Relaxed structures from a DFT study of the aqueous cleavage of the Si-H bond of Si-H at a corner of a ten-atom cage cut from silicon and capped with H, as on a (111) face (a cluster model of silicon) by HF; 3 further explicit waters

They can include metastable forms and fragments. Learned potentials proposed many of the starting structures.

The reactants' complex (1 F, 23 H, 3 O and 10 Si atoms, singlet), relaxed in B3LYP-D4 in a continuum of water:
37
pbc="F F F"
Si -3.444 0.452 -1.341
Si -3.235 2.126 0.292
Si -2.648 1.143 2.342
Si -0.607 0.003 2.123
Si -0.84 -1.663 0.488
Si -1.407 -0.693 -1.572
Si 0.252 0.835 -2.22
Si 0.487 2.5 -0.583
H 1.552 3.462 -0.995
Si -1.555 3.635 -0.352
Si 1.053 1.532 1.48
F 2.616 -4.346 0.521
O 2.402 -3.003 -1.939
O 3.747 -0.971 -0.646
O 3.238 -2.284 1.623
H -4.518 -0.503 -0.949
H -3.83 1.064 -2.643
H -4.532 2.85 0.436
H -3.713 0.194 2.769
H -2.529 2.197 3.389
H -0.237 -0.621 3.427
H -1.912 -2.613 0.899
H 0.425 -2.431 0.358
H -1.541 -1.758 -2.609
H -0.126 1.463 -3.517
H 1.549 0.13 -2.416
H -1.424 4.709 0.672
H -1.926 4.278 -1.644
H 2.37 0.848 1.379
H 1.173 2.6 2.512
H 2.859 -3.49 1.023
H 2.366 -3.581 -1.15
H 1.476 -2.78 -2.124
H 3.317 -0.111 -0.766
H 3.238 -1.6 -1.215
H 2.485 -1.893 2.095
H 3.421 -1.676 0.85

The products' complex (1 F, 23 H, 3 O and 10 Si atoms, singlet), relaxed in B3LYP-D4 in a continuum of water:
37
pbc="F F F"
Si -2.31 -3.109 0.835
Si -2.669 -0.79 0.792
Si -1.705 0.17 2.706
Si 0.605 -0.243 2.722
Si 0.966 -2.562 2.769
Si -0.006 -3.554 0.876
Si 0.979 -2.653 -1.056
Si 0.607 -0.333 -1.078
H -1.097 3.303 0.895
Si -1.694 0.136 -1.137
Si 1.601 0.672 0.799
F 1.319 0.272 -2.457
O -0.337 2.316 -3.978
O 0.615 3.78 -1.806
O 3.086 2.538 -2.049
H -2.954 -3.69 2.045
H -2.922 -3.741 -0.367
H -4.133 -0.508 0.769
H -1.967 1.634 2.733
H -2.319 -0.433 3.921
H 1.223 0.387 3.925
H 0.358 -3.135 4.001
H 2.427 -2.85 2.795
H 0.23 -5.027 0.896
H 0.382 -3.261 -2.277
H 2.445 -2.916 -1.067
H -2.295 -0.466 -2.358
H -1.921 1.604 -1.165
H 3.063 0.397 0.799
H 1.392 2.143 0.762
H 1.521 3.393 -1.817
H 0.152 1.487 -3.869
H -0.064 2.849 -3.195
H -1.214 4.045 0.77
H 3.636 2.935 -2.742
H 0.234 3.508 -0.957
H 2.766 1.704 -2.432
